Relaxed surfaces of KLi5Nb6O12 (P-3m1)

Miller indices refer to the conventional cell with roughly a = 2.9 Å, c = 32.5 Å. A slab's termination, or an adsorbate's site, needn't be the most stable one. Unless it was free, the lattice is the bulk crystal's, which may come from another functional.

A (10-13) slab (5 K, 25 Li, 30 Nb and 60 O atoms), relaxed in r2SCAN with the first 59 atoms held:
120
Lattice="2.9212 0 0 1.4606 33.422 0 0 0 30.178" pbc="T T F"
O 1.461 1.964 12.021
Nb 2.921 21.926 12.346
Nb 1.461 11.207 12.444
Nb 2.921 0.488 12.543
Li 1.461 19.198 12.576
K 2.921 30.55 12.625
Li 2.921 8.479 12.674
Nb 1.461 27.189 12.708
Nb 2.921 16.471 12.806
Nb 1.461 5.751 12.904
O 2.921 25.713 13.229
O 1.461 14.995 13.328
O 2.921 4.276 13.426
O 2.921 20.259 13.689
O 1.461 9.539 13.788
Li 1.461 24.27 13.759
O 2.921 28.267 13.825
Li 2.921 13.551 13.857
O 1.461 17.563 13.927
O 1.461 32.258 13.889
Li 1.461 2.833 13.956
O 2.921 6.844 14.025
O 2.921 22.827 14.288
O 1.461 12.108 14.386
O 2.921 1.39 14.485
Nb 1.461 21.352 14.81
Nb 2.921 10.632 14.908
Li 2.921 18.624 15.04
Nb 2.921 33.336 15.007
Li 1.461 7.904 15.138
K 1.461 29.975 15.089
Nb 2.921 26.614 15.171
Nb 1.461 15.896 15.27
Nb 2.921 5.177 15.368
O 1.461 25.138 15.693
O 2.921 14.421 15.792
O 1.461 3.701 15.89
O 1.461 19.684 16.153
Li 2.921 23.696 16.223
O 2.921 8.965 16.251
Li 1.461 12.977 16.321
O 1.461 27.692 16.289
Li 2.921 2.258 16.419
O 2.921 16.989 16.39
O 2.921 31.683 16.353
O 1.461 6.269 16.489
O 1.461 22.253 16.752
O 1.461 0.815 16.949
O 2.921 11.533 16.85
Nb 2.921 20.777 17.274
Nb 1.461 10.058 17.372
Li 1.461 18.049 17.504
Nb 1.461 32.761 17.471
Li 2.921 7.33 17.602
Nb 1.461 26.04 17.635
K 2.921 29.401 17.553
Nb 2.921 15.322 17.734
Nb 1.461 4.602 17.832
O 2.921 24.564 18.157
Nb 1.461 28.27 7.844
Nb 2.921 17.516 7.986
O 2.921 26.849 8.33
O 1.461 16.074 8.432
O 2.921 29.445 8.783
O 1.461 18.63 8.995
O 2.921 21.509 8.95
Li 1.461 25.312 9
O 1.461 10.672 9.097
Li 2.921 14.541 9.063
O 1.461 13.215 9.544
O 2.921 23.994 9.481
K 1.46 31.495 9.692
Li 2.921 19.875 9.911
Nb 1.461 22.529 9.852
Nb 2.921 11.76 9.952
Nb 2.921 27.798 10.246
Li 1.461 9.24 10.317
Nb 1.461 17.012 10.36
Nb 2.921 6.216 10.504
O 1.461 26.339 10.77
O 2.921 15.564 10.894
O 1.461 4.789 10.993
O 1.461 20.865 11.236
Li 2.921 24.791 11.304
O 1.461 28.854 11.334
O 2.921 10.097 11.355
Li 1.461 14.05 11.377
O 1.461 7.426 11.471
O 2.921 18.101 11.461
O 2.921 32.833 11.484
Li 2.921 3.28 11.624
O 1.461 23.39 11.838
O 2.921 12.66 11.922
O 1.461 13.892 18.156
O 2.921 3.145 18.352
Li 2.921 12.497 18.637
O 2.921 19.1 18.645
Li 1.461 23.236 18.558
O 2.921 27.119 18.694
O 1.461 8.392 18.806
O 1.461 16.45 18.766
O 1.461 31.103 18.85
Li 1.461 1.744 18.895
O 2.921 5.709 18.925
O 2.921 21.717 19.208
O 1.461 11.047 19.272
O 2.921 0.204 19.407
Li 2.921 17.405 19.587
Nb 1.461 20.28 19.677
Nb 2.921 9.61 19.771
Nb 2.921 32.165 19.935
Li 1.461 6.562 19.967
Nb 2.921 4.037 20.323
K 1.46 28.468 20.484
O 1.461 2.578 20.726
Li 2.921 1.246 21.193
O 1.461 5.122 21.181
O 2.921 30.522 21.4
O 2.921 33.119 21.849
Nb 1.461 31.698 22.337
